Relaxed structures from a DFT study of Te on N's site at the I1 stacking fault on (0001) in GaN (P63mc)

They can include metastable forms and reference structures, such as a clean host or a free molecule. Learned potentials proposed many of the starting structures, and made any amorphous part.

A guest at one site (Ga108N107Te, charge +1), relaxed in r2SCAN:
216
Lattice="9.551 -5.5143 0 0 11.0286 0 -1.5918 0.9191 23.3344" pbc="T T T"
Ga 4.775 -2.757 0
Ga 7.96 -2.759 0.004
Ga 0.001 0.001 0.002
Ga 3.184 0.001 0.001
Ga 1.592 2.756 0.004
Ga 4.774 2.756 0.001
Ga 7.958 2.756 0
Ga 0.002 5.513 0.004
Ga 3.183 5.513 0.002
Ga 6.367 5.514 -0.001
Ga 1.592 8.271 -0.001
N 4.775 -2.757 1.946
N 6.366 0 1.943
N 7.959 2.756 1.946
N 6.367 5.514 1.945
N 1.592 8.271 1.945
N 7.96 -2.76 1.953
N -0.001 0.001 1.951
N 3.185 0.001 1.951
N 1.592 2.756 1.955
N 4.775 2.755 1.951
N 0.002 5.514 1.953
N 3.182 5.514 1.951
Ga 4.778 -0.921 2.577
Ga 7.956 -0.918 2.573
Ga 0 1.838 2.585
Ga 3.183 1.838 2.585
Ga 6.37 1.836 2.577
Ga 1.592 4.594 2.585
Ga 4.778 4.596 2.574
Ga 7.956 4.593 2.577
Ga 6.364 7.35 2.578
Ga 0 7.356 2.578
Ga 3.183 7.355 2.577
Ga 1.592 10.106 2.574
N 4.781 -0.923 4.527
N 7.953 -0.916 4.521
N -0.001 1.837 4.544
N 3.185 1.837 4.544
N 6.373 1.834 4.527
N 1.592 4.596 4.544
N 4.781 4.598 4.522
N 7.953 4.591 4.527
N 6.361 7.349 4.527
N 0 7.359 4.527
N 3.184 7.359 4.527
N 1.592 10.102 4.522
Ga 7.945 -2.75 5.144
Ga 3.184 -0.016 5.144
Ga 4.79 2.764 5.144
Ga -0.014 5.523 5.144
Ga 3.197 5.523 5.144
Ga -0.001 11.012 5.144
Ga 4.775 -2.758 5.165
Ga 6.365 0.001 5.165
Ga 1.592 2.757 5.167
Ga 7.959 2.757 5.165
Ga 6.369 5.515 5.165
Ga 1.592 8.269 5.165
N 4.775 -2.758 7.121
N 7.931 -2.745 7.093
N 3.186 -0.032 7.093
N 6.364 0.001 7.122
N 4.804 2.77 7.093
N 7.959 2.757 7.121
N -0.026 5.532 7.093
N 3.209 5.532 7.093
N 6.37 5.515 7.121
N 1.592 8.268 7.121
N -0.003 10.997 7.093
N 1.592 2.757 7.159
Ga -0.064 1.801 7.662
Ga 3.248 1.801 7.662
Ga 1.592 4.669 7.662
Ga 4.781 -0.926 7.755
Ga 7.955 -0.917 7.752
Ga 6.376 1.836 7.755
Ga 4.78 4.597 7.752
Ga 7.953 4.588 7.755
Ga 6.358 7.35 7.755
Ga -0.003 7.36 7.755
Ga 3.186 7.36 7.755
Ga 1.592 10.104 7.752
N -0.067 1.799 9.612
N 3.25 1.799 9.612
N 1.592 4.671 9.612
N 1.592 -0.918 9.716
N 4.781 -0.922 9.713
N 7.96 -0.92 9.716
N 6.372 1.834 9.713
N 4.774 4.594 9.716
N 7.954 4.592 9.713
N 6.362 7.349 9.713
N 0 7.358 9.713
N 3.183 7.358 9.713
Ga 1.592 2.757 9.772
Ga 4.775 -2.758 10.341
Ga 7.947 -2.755 10.345
Ga 3.187 -0.013 10.345
Ga 4.788 2.76 10.345
Ga 7.959 2.757 10.341
Ga -0.009 5.523 10.345
Ga 3.192 5.523 10.345
Ga -0.004 11.016 10.345
Ga 6.365 0.001 10.356
Ga 6.37 5.515 10.356
Ga 1.592 8.268 10.356
Te 1.592 2.757 12.226
N 4.775 -2.758 12.296
N 7.856 -2.754 12.319
N 3.232 -0.091 12.319
N 6.351 0.009 12.321
N 4.878 2.76 12.319
N 7.959 2.757 12.296
N 6.383 5.523 12.321
N -0.055 5.601 12.319
N 3.238 5.601 12.319
N 1.592 8.252 12.321
N -0.048 10.937 12.319
Ga 7.966 -4.592 12.985
Ga 6.292 -1.818 12.972
Ga 4.769 0.922 12.986
Ga 7.904 0.973 12.972
Ga 6.442 3.696 12.972
Ga 1.592 6.425 12.985
Ga 4.83 6.487 12.972
Ga -0.02 9.115 12.972
Ga 3.203 9.115 12.972
Ga 1.592 0.501 13.116
Ga -0.362 3.884 13.116
Ga 3.545 3.884 13.116
N 7.964 -4.593 14.936
N 6.356 -1.834 14.927
N 4.77 0.921 14.936
N 7.95 0.926 14.927
N 6.378 3.68 14.927
N 1.592 6.427 14.936
N 4.785 6.44 14.927
N -0.002 9.178 14.927
N 3.185 9.178 14.927
N 1.592 0.857 15.002
N -0.053 3.706 15.002
N 3.236 3.706 15.002
Ga 1.592 2.757 15.542
Ga 4.775 -2.758 15.589
Ga 7.925 -2.769 15.618
Ga 3.21 -0.024 15.618
Ga 6.366 0 15.581
Ga 4.81 2.745 15.618
Ga 7.959 2.757 15.589
Ga -0.008 5.549 15.618
Ga 3.191 5.549 15.618
Ga 6.368 5.514 15.581
Ga 1.592 8.27 15.581
Ga -0.027 11.004 15.618
N 4.776 -2.758 17.53
N 7.949 -2.763 17.548
N 3.194 -0.006 17.548
N 6.369 -0.002 17.526
N 1.592 2.757 17.496
N 4.786 2.751 17.548
N 7.959 2.756 17.53
N 0 5.525 17.548
N 3.184 5.526 17.548
N 6.365 5.513 17.526
N 1.592 8.273 17.526
N -0.01 11.022 17.548
Ga 6.362 -1.835 18.181
Ga 1.592 0.92 18.162
Ga 4.783 0.914 18.187
Ga 7.954 0.921 18.181
Ga 0.001 3.675 18.162
Ga 3.182 3.675 18.162
Ga 6.372 3.679 18.181
Ga 1.592 6.441 18.187
Ga 4.781 6.436 18.181
Ga 7.952 6.429 18.187
Ga 0 9.184 18.181
Ga 3.183 9.184 18.181
N 6.366 -1.837 20.122
N 1.591 0.921 20.108
N 4.777 0.917 20.125
N 7.957 0.919 20.121
N 0.001 3.675 20.108
N 3.182 3.675 20.108
N 6.369 3.678 20.121
N 1.591 6.434 20.125
N 4.778 6.433 20.122
N 7.958 6.432 20.125
N 0 9.188 20.122
N 3.183 9.187 20.121
Ga 4.776 -2.757 20.76
Ga 7.961 -2.756 20.755
Ga 0.002 0 20.754
Ga 3.181 0 20.753
Ga 6.368 -0.001 20.764
Ga 1.591 2.757 20.752
Ga 4.774 2.759 20.753
Ga 7.959 2.756 20.76
Ga -0.001 5.512 20.755
Ga 3.184 5.512 20.754
Ga 6.368 5.514 20.762
Ga 1.592 8.27 20.762
N 4.776 -2.757 22.703
N 7.96 -2.756 22.701
N 0.001 0.001 22.7
N 3.182 0 22.698
N 6.368 -0.001 22.707
N 1.591 2.757 22.699
N 4.774 2.758 22.698
N 7.959 2.756 22.703
N 0 5.512 22.701
N 3.183 5.512 22.7
N 6.368 5.514 22.704
N 1.592 8.27 22.704
Ga 4.774 0.92 23.331

A guest at one site (Ga108N107Te, charge +1), relaxed in r2SCAN:
216
Lattice="9.551 -5.5143 0 0 11.0286 0 -1.5918 0.9191 23.3344" pbc="T T T"
N 7.953 -2.753 1.935
N 3.183 -0.002 1.949
N 6.372 -0.003 1.928
N 1.59 2.758 1.949
N 4.777 2.758 1.949
N 7.965 2.761 1.935
N -0.007 5.517 1.935
N 3.183 5.52 1.929
N 6.373 5.517 1.935
N 1.592 8.264 1.935
N 4.775 8.264 1.935
N -0.006 11.025 1.929
Ga 6.367 -3.676 2.572
Ga 4.788 -0.928 2.552
Ga 7.959 -0.919 2.573
Ga -0.015 1.831 2.552
Ga 3.183 1.838 2.57
Ga 6.381 1.831 2.552
Ga 1.59 4.611 2.552
Ga 4.776 4.61 2.551
Ga 7.958 4.595 2.573
Ga -0.001 7.352 2.572
Ga 3.183 7.353 2.573
Ga 1.579 10.101 2.551
N 6.367 -3.676 4.527
N 4.799 -0.938 4.501
N 7.957 -0.918 4.531
N -0.028 1.826 4.501
N 6.395 1.826 4.501
N 1.587 4.625 4.501
N 4.779 4.625 4.501
N 7.96 4.596 4.531
N 0 7.352 4.527
N 3.183 7.351 4.531
N 1.568 10.091 4.501
N 3.183 1.838 4.554
Ga 3.183 -0.067 5.068
Ga 1.533 2.791 5.068
Ga 4.833 2.791 5.068
Ga 7.949 -2.754 5.161
Ga 0 0 5.163
Ga 6.366 0 5.163
Ga 7.968 2.76 5.161
Ga -0.008 5.521 5.161
Ga 3.183 5.513 5.163
Ga 6.374 5.521 5.161
Ga 1.589 8.261 5.161
Ga 4.777 8.261 5.161
N 3.183 -0.071 7.014
N 1.53 2.792 7.014
N 4.836 2.792 7.014
N 7.95 -2.749 7.119
N 0.015 0.008 7.132
N 6.352 0.009 7.132
N 7.967 2.765 7.119
N -0.012 5.517 7.119
N 3.183 5.497 7.132
N 6.378 5.517 7.119
N 1.594 8.26 7.119
N 4.772 8.26 7.119
Ga 3.183 1.838 7.212
Ga 6.367 -3.676 7.751
Ga 4.768 -0.935 7.753
Ga 7.948 -0.913 7.76
Ga -0.01 1.852 7.753
Ga 6.377 1.852 7.753
Ga 1.575 4.597 7.753
Ga 4.792 4.597 7.753
Ga 7.969 4.601 7.76
Ga 3.183 7.34 7.76
Ga 0 7.352 7.751
Ga 1.598 10.094 7.753
N 6.367 -3.676 9.707
N 4.812 -1.015 9.726
N 7.935 -0.906 9.721
Te 3.183 1.838 9.67
N -0.102 1.854 9.726
N 6.469 1.854 9.726
N 7.982 4.609 9.721
N 1.527 4.675 9.726
N 4.84 4.675 9.726
N 3.183 7.325 9.721
N 0 7.352 9.707
N 1.554 10.013 9.726
Ga 7.882 -2.728 10.375
Ga 0.014 0.008 10.371
Ga 6.353 0.008 10.371
Ga 8.035 2.787 10.375
Ga 3.183 5.498 10.371
Ga -0.064 5.565 10.375
Ga 6.431 5.565 10.375
Ga 1.579 8.19 10.375
Ga 4.788 8.19 10.375
Ga 3.183 -0.421 10.54
Ga 1.227 2.967 10.54
Ga 5.14 2.968 10.54
N 7.943 -2.743 12.332
N 0.008 0.005 12.323
N 6.358 0.005 12.323
N 7.975 2.772 12.332
N -0.021 5.521 12.332
N 3.183 5.504 12.323
N 6.388 5.521 12.332
N 1.596 8.25 12.332
N 4.77 8.25 12.332
N 3.183 -0.066 12.424
N 1.535 2.79 12.424
N 4.832 2.79 12.424
Ga 7.97 -4.58 12.984
Ga 6.348 -1.836 12.984
Ga 1.584 0.914 12.996
Ga 4.783 0.914 12.996
Ga 7.947 0.934 12.984
Ga 3.183 3.685 12.996
Ga 1.584 6.415 12.984
Ga 4.783 6.415 12.984
Ga 0.019 9.193 12.984
Ga -0.059 3.71 13.053
Ga 6.426 3.71 13.053
Ga 3.183 9.122 13.053
N 7.964 -4.589 14.93
N 6.359 -1.837 14.93
N 1.593 0.92 14.936
N 4.774 0.92 14.936
N 7.954 0.925 14.93
N 3.183 3.674 14.936
N 1.589 6.425 14.93
N 4.778 6.425 14.93
N 0.007 9.192 14.93
N -0.019 3.686 14.972
N 6.385 3.687 14.973
N 3.183 9.169 14.972
Ga 7.946 -2.757 15.591
Ga 0.001 0.001 15.579
Ga 3.183 -0.004 15.578
Ga 6.365 0.001 15.579
Ga 1.588 2.759 15.579
Ga 4.778 2.759 15.578
Ga 7.972 2.757 15.59
Ga -0.007 5.525 15.591
Ga 3.183 5.512 15.579
Ga 6.374 5.526 15.591
Ga 1.585 8.259 15.591
Ga 4.781 8.26 15.59
N 7.955 -2.758 17.53
N -0.001 0 17.522
N 3.183 -0.001 17.521
N 6.367 0 17.522
N 1.591 2.757 17.522
N 4.775 2.757 17.521
N 7.963 2.756 17.529
N -0.002 5.518 17.53
N 3.183 5.514 17.522
N 6.369 5.518 17.53
N 1.588 8.268 17.53
N 4.778 8.268 17.529
Ga 7.961 -4.595 18.169
Ga 6.366 -1.837 18.167
Ga 1.592 0.919 18.161
Ga 4.774 0.919 18.161
Ga 7.957 0.919 18.167
Ga -0.001 3.676 18.162
Ga 3.183 3.675 18.161
Ga 6.367 3.676 18.16
Ga 1.592 6.431 18.169
Ga 4.774 6.431 18.167
Ga 0.001 9.192 18.167
Ga 3.183 9.19 18.16
N 7.96 -4.595 20.112
N 3.183 -1.838 20.105
N 6.367 -1.838 20.11
N 1.591 0.92 20.107
N 4.774 0.919 20.106
N 7.959 0.919 20.11
N 0 3.676 20.108
N 3.183 3.676 20.107
N 6.367 3.676 20.105
N 1.592 6.431 20.112
N 4.774 6.432 20.11
N 0 9.192 20.11
Ga 4.774 -2.757 20.741
Ga 7.959 -2.756 20.744
Ga 0.001 0 20.745
Ga 3.183 0 20.742
Ga 6.366 0 20.741
Ga 1.591 2.757 20.744
Ga 4.775 2.758 20.742
Ga 7.958 2.758 20.741
Ga -0.001 5.513 20.744
Ga 3.184 5.512 20.745
Ga 6.367 5.513 20.74
Ga 1.592 8.272 20.74
N 4.775 -2.757 22.687
N 7.959 -2.756 22.693
N 0.001 -0.001 22.694
N 3.182 -0.001 22.691
N 6.367 0 22.686
N 1.591 2.757 22.695
N 4.775 2.758 22.691
N 7.959 2.757 22.687
N -0.002 5.513 22.693
N 3.185 5.513 22.694
N 6.366 5.514 22.686
N 1.592 8.272 22.686
Ga 6.364 -1.836 23.319
Ga 1.592 0.919 23.325
Ga 4.777 0.918 23.315
Ga 7.955 0.92 23.319
Ga -0.001 3.676 23.326
Ga 3.184 3.676 23.325
Ga 6.37 3.678 23.319
Ga 1.591 6.436 23.315
Ga 4.778 6.435 23.319
Ga 7.956 6.432 23.315
Ga 0 9.187 23.319
Ga 3.183 9.187 23.319

A guest at one site (Ga108N107Te, charge +1), relaxed in r2SCAN:
216
Lattice="9.551 -5.5143 0 0 11.0286 0 -1.5918 0.9191 23.3344" pbc="T T T"
Ga 4.777 -2.756 0.012
Ga 7.96 -2.758 0.021
Ga 3.184 0 0.011
Ga 6.367 -0.002 0.012
Ga 1.594 2.757 0.013
Ga 4.774 2.757 0.012
Ga 7.96 2.757 0.021
Ga 0.001 5.514 0.019
Ga 3.184 5.514 0.021
Ga 6.368 5.514 0.019
Ga 1.591 8.273 0.012
Ga 0.001 11.027 0.013
N 4.777 -2.757 1.956
N 7.96 -2.758 1.962
N 0.001 -0.001 1.959
N 3.184 -0.001 1.956
N 6.367 -0.001 1.956
N 1.593 2.757 1.959
N 4.775 2.757 1.956
N 7.96 2.757 1.962
N 0.001 5.514 1.961
N 3.184 5.514 1.962
N 6.368 5.514 1.961
N 1.592 8.272 1.956
Ga 6.367 -3.676 2.593
Ga 1.593 -0.92 2.593
Ga 4.777 -0.92 2.593
Ga 7.959 -0.919 2.593
Ga 0.001 1.837 2.593
Ga 3.185 1.837 2.593
Ga 6.366 1.837 2.59
Ga 1.592 4.595 2.596
Ga 4.776 4.594 2.593
Ga 7.959 4.595 2.596
Ga 0.001 7.353 2.593
Ga 3.184 7.354 2.59
N 6.368 -3.677 4.538
N 1.593 -0.92 4.541
N 4.778 -0.921 4.541
N 7.96 -0.919 4.538
N 0 1.838 4.542
N 3.185 1.838 4.541
N 6.367 1.837 4.537
N 1.592 4.597 4.543
N 4.775 4.594 4.538
N 7.957 4.594 4.543
N 0.001 7.353 4.538
N 3.184 7.353 4.537
Ga 7.957 -2.756 5.17
Ga 3.186 -0.001 5.168
Ga 6.371 0.001 5.17
Ga 1.593 2.758 5.168
Ga 4.779 2.758 5.17
Ga 7.959 2.753 5.169
Ga -0.003 5.517 5.17
Ga 3.187 5.517 5.169
Ga 6.364 5.515 5.17
Ga 1.593 8.268 5.17
Ga 4.776 8.267 5.17
Ga -0.001 11.027 5.168
N 7.954 -2.755 7.121
N 3.19 -0.004 7.12
N 6.377 0.002 7.119
N 7.957 2.748 7.119
N 1.592 2.763 7.121
N 4.781 2.76 7.121
N -0.006 5.521 7.119
N 3.19 5.521 7.119
N 6.359 5.516 7.119
N 1.592 8.265 7.121
N 4.779 8.262 7.119
N -0.005 11.025 7.121
Ga 4.793 -0.929 7.729
Ga -0.005 1.841 7.733
Ga 3.19 1.841 7.734
Ga 1.592 4.615 7.728
Ga 7.943 4.585 7.728
Ga 1.592 10.103 7.734
Ga 7.963 -0.919 7.759
Ga 6.366 1.835 7.759
Ga 4.772 4.595 7.759
Ga 6.37 7.349 7.759
Ga -0.001 7.355 7.759
Ga 3.186 7.355 7.759
N 4.814 -0.941 9.674
N 7.971 -0.923 9.718
N -0.001 1.839 9.688
N 3.186 1.838 9.688
N 6.359 1.83 9.718
N 1.592 4.639 9.674
N 4.764 4.591 9.718
N 7.922 4.573 9.674
N 6.377 7.344 9.718
N -0.002 7.364 9.718
N 3.187 7.364 9.718
N 1.592 10.108 9.688
Ga 3.23 -0.027 10.242
Ga 1.592 2.809 10.242
Ga -0.045 11.002 10.242
Ga 4.788 -2.762 10.343
Ga 7.967 -2.762 10.349
Ga 6.378 -0.009 10.343
Ga 4.769 2.753 10.349
Ga 7.947 2.753 10.343
Ga 0.003 5.527 10.343
Ga 3.182 5.527 10.343
Ga 6.358 5.505 10.343
Ga 1.592 8.279 10.349
N 3.24 -0.032 12.192
N 1.592 2.821 12.192
N -0.055 10.996 12.192
N 4.79 -2.758 12.304
N 7.975 -2.766 12.32
N 6.375 -0.013 12.304
N 4.761 2.748 12.32
N 7.945 2.756 12.304
N 0.007 5.527 12.304
N 3.177 5.527 12.304
N 6.36 5.502 12.304
N 1.592 8.288 12.32
Ga 1.592 0.919 12.436
Ga 3.2 -1.84 12.938
Ga 4.785 0.905 12.938
Ga 7.96 0.919 12.933
Ga 0.007 3.691 12.938
Ga 3.177 3.691 12.938
Ga 4.776 6.433 12.933
Ga 7.95 6.42 12.938
Ga -0.016 9.189 12.938
Ga 6.38 -1.846 12.954
Ga 6.355 3.669 12.954
Ga 1.592 6.447 12.954
N 6.391 -1.852 14.917
Te 1.592 0.919 14.867
N 4.878 0.905 14.912
N 7.96 0.919 14.888
N 6.345 3.663 14.917
N -0.038 3.771 14.911
N 3.223 3.771 14.912
N 4.776 6.433 14.888
N 7.858 6.419 14.912
N 1.592 6.459 14.917
N -0.062 9.109 14.912
N 3.247 9.109 14.912
Ga 7.975 -2.767 15.57
Ga 6.446 -0.024 15.563
Ga 4.76 2.748 15.57
Ga 7.9 2.701 15.563
Ga 6.29 5.49 15.563
Ga -0.018 5.593 15.563
Ga 3.202 5.593 15.563
Ga 4.836 8.216 15.563
Ga 1.592 8.289 15.57
Ga 3.557 -0.215 15.725
Ga 1.592 3.187 15.725
Ga -0.372 10.813 15.725
N 7.967 -2.762 17.523
N 6.379 -0.005 17.518
N 7.95 2.749 17.518
N 4.769 2.753 17.523
N -0.001 5.526 17.518
N 3.186 5.526 17.518
N 6.356 5.509 17.518
N 1.592 8.279 17.523
N 4.786 8.264 17.518
N 3.238 -0.032 17.605
N 1.592 2.819 17.605
N -0.054 10.997 17.605
Ga 1.592 0.919 18.145
Ga 6.371 -1.84 18.171
Ga 4.813 0.931 18.213
Ga 7.96 0.919 18.181
Ga -0.029 3.701 18.214
Ga 3.213 3.701 18.214
Ga 6.365 3.674 18.171
Ga 1.592 6.436 18.171
Ga 4.776 6.433 18.181
Ga 7.923 6.446 18.214
Ga -0.007 9.152 18.214
Ga 3.192 9.152 18.213
N 7.949 -4.589 20.142
N 6.367 -1.838 20.116
N 1.592 0.919 20.094
N 4.787 0.925 20.142
N 7.96 0.919 20.122
N -0.011 3.682 20.142
N 3.195 3.682 20.142
N 6.369 3.677 20.116
N 1.592 6.431 20.116
N 4.776 6.433 20.122
N 0 9.178 20.142
N 3.184 9.177 20.142
Ga 4.782 -2.761 20.774
Ga 7.952 -2.753 20.781
Ga 0.001 0 20.757
Ga 3.184 0 20.756
Ga 6.374 -0.004 20.774
Ga 1.592 2.756 20.757
Ga 4.784 2.761 20.781
Ga 7.953 2.754 20.774
Ga 0.001 5.521 20.774
Ga 3.184 5.521 20.774
Ga 6.362 5.51 20.774
Ga 1.592 8.262 20.781
N 4.779 -2.758 22.713
N 7.958 -2.757 22.718
N 0.002 0.001 22.701
N 3.183 0 22.7
N 6.37 -0.003 22.713
N 1.592 2.755 22.701
N 4.778 2.758 22.717
N 7.957 2.756 22.713
N 0.001 5.517 22.713
N 3.183 5.517 22.713
N 6.366 5.512 22.713
N 1.592 8.269 22.717

A guest at one site (Ga108N107Te, charge +1), relaxed in r2SCAN:
216
Lattice="9.551 -5.5143 0 0 11.0286 0 -1.5918 0.9191 23.3344" pbc="T T T"
N 4.776 -2.757 1.936
N 7.93 -2.745 1.907
N 3.188 -0.032 1.907
N 6.368 0 1.938
N 4.805 2.769 1.907
N 7.959 2.757 1.936
N -0.025 5.534 1.907
N 3.209 5.534 1.907
N 6.367 5.514 1.938
N 1.592 8.272 1.938
N -0.004 10.997 1.907
N 1.592 2.757 1.964
Ga -0.062 1.802 2.471
Ga 3.245 1.802 2.472
Ga 1.592 4.666 2.471
Ga 1.592 -0.919 2.57
Ga 4.784 -0.926 2.57
Ga 7.959 -0.919 2.57
Ga 6.377 1.834 2.57
Ga 4.776 4.595 2.57
Ga 7.951 4.589 2.57
Ga 6.358 7.349 2.57
Ga -0.002 7.363 2.57
Ga 3.185 7.363 2.57
N -0.064 1.801 4.416
N 3.248 1.801 4.417
N 1.592 4.669 4.417
N 1.592 -0.903 4.539
N 4.787 -0.922 4.527
N 7.973 -0.927 4.539
N 6.376 1.829 4.527
N 4.762 4.587 4.539
N 7.947 4.593 4.527
N 6.359 7.343 4.527
N 0.004 7.364 4.527
N 3.18 7.364 4.527
Ga 1.592 2.757 4.595
Ga 4.776 -2.757 5.157
Ga 7.95 -2.77 5.16
Ga 3.199 -0.002 5.161
Ga 6.378 -0.006 5.172
Ga 4.785 2.745 5.161
Ga 7.959 2.757 5.157
Ga 0.006 5.529 5.16
Ga 3.178 5.529 5.161
Ga 6.357 5.508 5.172
Ga 1.592 8.283 5.172
Ga -0.015 11.027 5.16
Te 1.592 2.757 7.049
N 4.776 -2.757 7.11
N 7.858 -2.77 7.133
N 3.246 -0.081 7.133
N 6.39 -0.013 7.135
N 4.877 2.744 7.133
N 7.959 2.757 7.11
N 6.345 5.501 7.135
N -0.039 5.608 7.133
N 3.223 5.608 7.133
N 1.592 8.297 7.135
N -0.062 10.947 7.133
Ga 4.834 -0.973 7.784
Ga 1.592 -0.902 7.791
Ga 7.974 -0.928 7.791
Ga 6.444 1.814 7.784
Ga 7.901 4.541 7.784
Ga 4.761 4.587 7.791
Ga 6.291 7.329 7.784
Ga -0.017 7.43 7.784
Ga 3.201 7.43 7.784
Ga -0.362 1.629 7.941
Ga 3.545 1.629 7.941
Ga 1.592 5.013 7.941
N 1.592 -0.91 9.745
N 4.786 -0.927 9.739
N 7.967 -0.923 9.745
N 6.379 1.833 9.739
N 4.768 4.591 9.745
N 7.949 4.587 9.739
N 6.356 7.347 9.739
N -0.001 7.365 9.739
N 3.185 7.365 9.739
N -0.053 1.808 9.823
N 3.237 1.808 9.823
N 1.592 4.656 9.823
Ga 4.776 -2.757 10.4
Ga 7.923 -2.746 10.431
Ga 3.192 -0.037 10.431
Ga 6.371 -0.002 10.39
Ga 1.592 2.757 10.362
Ga 4.811 2.768 10.431
Ga 7.959 2.757 10.4
Ga -0.027 5.54 10.431
Ga 3.211 5.54 10.431
Ga 6.364 5.513 10.39
Ga 1.592 8.275 10.39
Ga -0.008 10.992 10.431
N 4.776 -2.757 12.344
N 6.365 0.001 12.337
N 1.592 2.757 12.316
N 7.959 2.757 12.344
N 6.37 5.516 12.337
N 1.592 8.268 12.337
N 7.948 -2.752 12.361
N 3.185 -0.012 12.362
N 4.787 2.762 12.362
N -0.01 5.521 12.361
N 3.194 5.521 12.361
N -0.001 11.016 12.361
Ga 7.958 -4.596 12.992
Ga 6.359 -1.831 12.999
Ga 1.592 0.921 12.985
Ga 4.777 0.918 12.992
Ga 7.949 0.922 12.999
Ga 0.001 3.675 12.985
Ga 3.182 3.675 12.985
Ga 6.376 3.683 12.998
Ga 1.592 6.434 12.992
Ga 4.786 6.437 12.999
Ga 0.002 9.18 12.999
Ga 3.182 9.18 12.998
N 7.96 -4.595 14.933
N 6.365 -1.835 14.938
N 1.592 0.921 14.927
N 4.776 0.919 14.933
N 7.956 0.92 14.938
N 0.002 3.675 14.928
N 3.181 3.675 14.927
N 6.37 3.679 14.937
N 1.592 6.433 14.933
N 4.779 6.434 14.938
N 0.001 9.187 14.938
N 3.183 9.186 14.937
Ga 4.776 -2.757 15.576
Ga 7.96 -2.756 15.57
Ga 0.001 0 15.569
Ga 3.182 0 15.568
Ga 6.366 0.001 15.578
Ga 1.592 2.757 15.572
Ga 4.775 2.759 15.568
Ga 7.959 2.757 15.576
Ga -0.001 5.513 15.57
Ga 3.184 5.513 15.569
Ga 6.37 5.516 15.576
Ga 1.592 8.268 15.576
N 4.776 -2.757 17.518
N 7.96 -2.756 17.516
N 0.001 0.001 17.515
N 3.182 0 17.513
N 6.368 0 17.52
N 1.591 2.757 17.516
N 4.775 2.758 17.513
N 7.959 2.756 17.518
N 0 5.513 17.516
N 3.183 5.513 17.515
N 6.369 5.515 17.518
N 1.592 8.27 17.518
Ga 3.184 -1.837 18.149
Ga 4.774 0.92 18.147
Ga 6.367 3.676 18.149
Ga 4.776 6.433 18.148
Ga 0 9.191 18.148
Ga 7.96 -4.594 18.151
Ga 6.368 -1.839 18.153
Ga 1.592 0.92 18.15
Ga 7.961 0.919 18.153
Ga 0 3.676 18.153
Ga 3.184 3.675 18.15
Ga 1.591 6.432 18.151
N 7.958 -4.594 20.1
N 3.184 -1.838 20.095
N 6.368 -1.84 20.101
N 1.593 0.92 20.1
N 4.774 0.92 20.092
N 7.961 0.92 20.101
N 0 3.676 20.104
N 3.184 3.675 20.1
N 6.367 3.676 20.095
N 1.591 6.434 20.1
N 4.776 6.433 20.093
N 0 9.19 20.093
Ga 7.959 -2.757 20.734
Ga 3.187 -0.001 20.727
Ga 6.365 0.002 20.722
Ga 1.592 2.757 20.733
Ga 4.778 2.755 20.727
Ga 7.96 2.761 20.727
Ga 0 5.514 20.734
Ga 3.186 5.515 20.723
Ga 6.364 5.513 20.726
Ga 1.592 8.275 20.726
Ga 4.772 8.269 20.727
Ga 0 11.026 20.723
N 7.957 -2.758 22.692
N 3.19 -0.003 22.677
N 6.362 0.003 22.67
N 1.594 2.756 22.691
N 4.782 2.753 22.677
N 7.96 2.765 22.677
N 0 5.516 22.692
N 3.189 5.517 22.67
N 6.361 5.511 22.676
N 1.592 8.279 22.676
N 4.769 8.267 22.677
N 0 11.022 22.67
Ga 3.184 -1.838 23.314
Ga 6.353 -1.831 23.293
Ga 1.593 0.903 23.293
Ga 4.775 0.919 23.315
Ga 7.946 0.928 23.293
Ga 0 3.676 23.312
Ga 3.198 3.683 23.293
Ga 6.367 3.676 23.314
Ga 1.606 6.443 23.293
Ga 4.776 6.434 23.315
Ga 7.958 6.417 23.293
Ga 0 9.19 23.315
